Relaxed crystal structures

Rb2AgBi (Cmcm), relaxed in r2SCAN:
{"group": "Cmcm", "cell": {"a": 11.179, "b": 8.546, "c": 6.667}, "sites": [["Rb", "8g", 0.1698, 0.3439, 0.25], ["Ag", "4a", 0, 0, 0], ["Bi", "4c", 0, 0.7394, 0.25]]}

Na2AuBi (P63/mmc), relaxed in r2SCAN:
{"group": "P6_3/mmc", "cell": {"a": 4.97, "c": 9.93}, "sites": [["Na", "4f", "1/3", "2/3", 0.5883], ["Au", "2b", 0, 0, 0.25], ["Bi", "2c", "1/3", "2/3", 0.25]]}

Na2PtBi (P63/mmc), relaxed in r2SCAN:
{"group": "P6_3/mmc", "cell": {"a": 4.724, "c": 10.441}, "sites": [["Na", "4f", "1/3", "2/3", 0.5882], ["Pt", "2b", 0, 0, 0.25], ["Bi", "2c", "1/3", "2/3", 0.25]]}

Na2AuBi (Cmme), relaxed in r2SCAN:
{"group": "Cmme", "cell": {"a": 9.82, "b": 6.04, "c": 7.484}, "sites": [["Na", "8n", 0.1705, 0.25, 0.2721], ["Au", "4c", 0, 0, 0], ["Bi", "4g", 0, 0.25, 0.6877]]}

BaPt2Bi (P63/mmc), relaxed in r2SCAN:
{"group": "P6_3/mmc", "cell": {"a": 4.798, "c": 10.977}, "sites": [["Ba", "2c", "1/3", "2/3", 0.25], ["Pt", "4f", "1/3", "2/3", 0.5442], ["Bi", "2a", 0, 0, 0]]}

KAu2Bi (Pmmn), relaxed in r2SCAN:
{"group": "Pmmn", "origin": 2, "cell": {"a": 5.824, "b": 7.154, "c": 5.976}, "sites": [["K", "2b", 0.25, 0.75, 0.4242], ["Au", "4c", 0, 0, 0], ["Bi", "2a", 0.25, 0.25, 0.257]]}

K2PtBi (Cmcm), relaxed in r2SCAN:
{"group": "Cmcm", "cell": {"a": 10.736, "b": 7.923, "c": 6.077}, "sites": [["K", "8g", 0.1716, 0.3167, 0.25], ["Pt", "4a", 0, 0, 0], ["Bi", "4c", 0, 0.7217, 0.25]]}

K2PtBi (Amm2), relaxed in r2SCAN:
{"group": "Amm2", "cell": {"a": 6.299, "b": 10.854, "c": 7.746}, "sites": [["K", "4d", 0, 0.1761, 0.3167], ["K", "4e", 0.5, 0.1666, 0.7027], ["Pt", "4c", 0.2168, 0, 0.0042], ["Bi", "2a", 0, 0, 0.7041], ["Bi", "2b", 0.5, 0, 0.2605]]}

Na2HgBi (P4/mmm), relaxed in r2SCAN:
{"group": "P4/mmm", "cell": {"a": 4.655, "c": 4.813}, "sites": [["Na", "2e", 0, 0.5, 0.5], ["Hg", "1a", 0, 0, 0], ["Bi", "1c", 0.5, 0.5, 0]]}
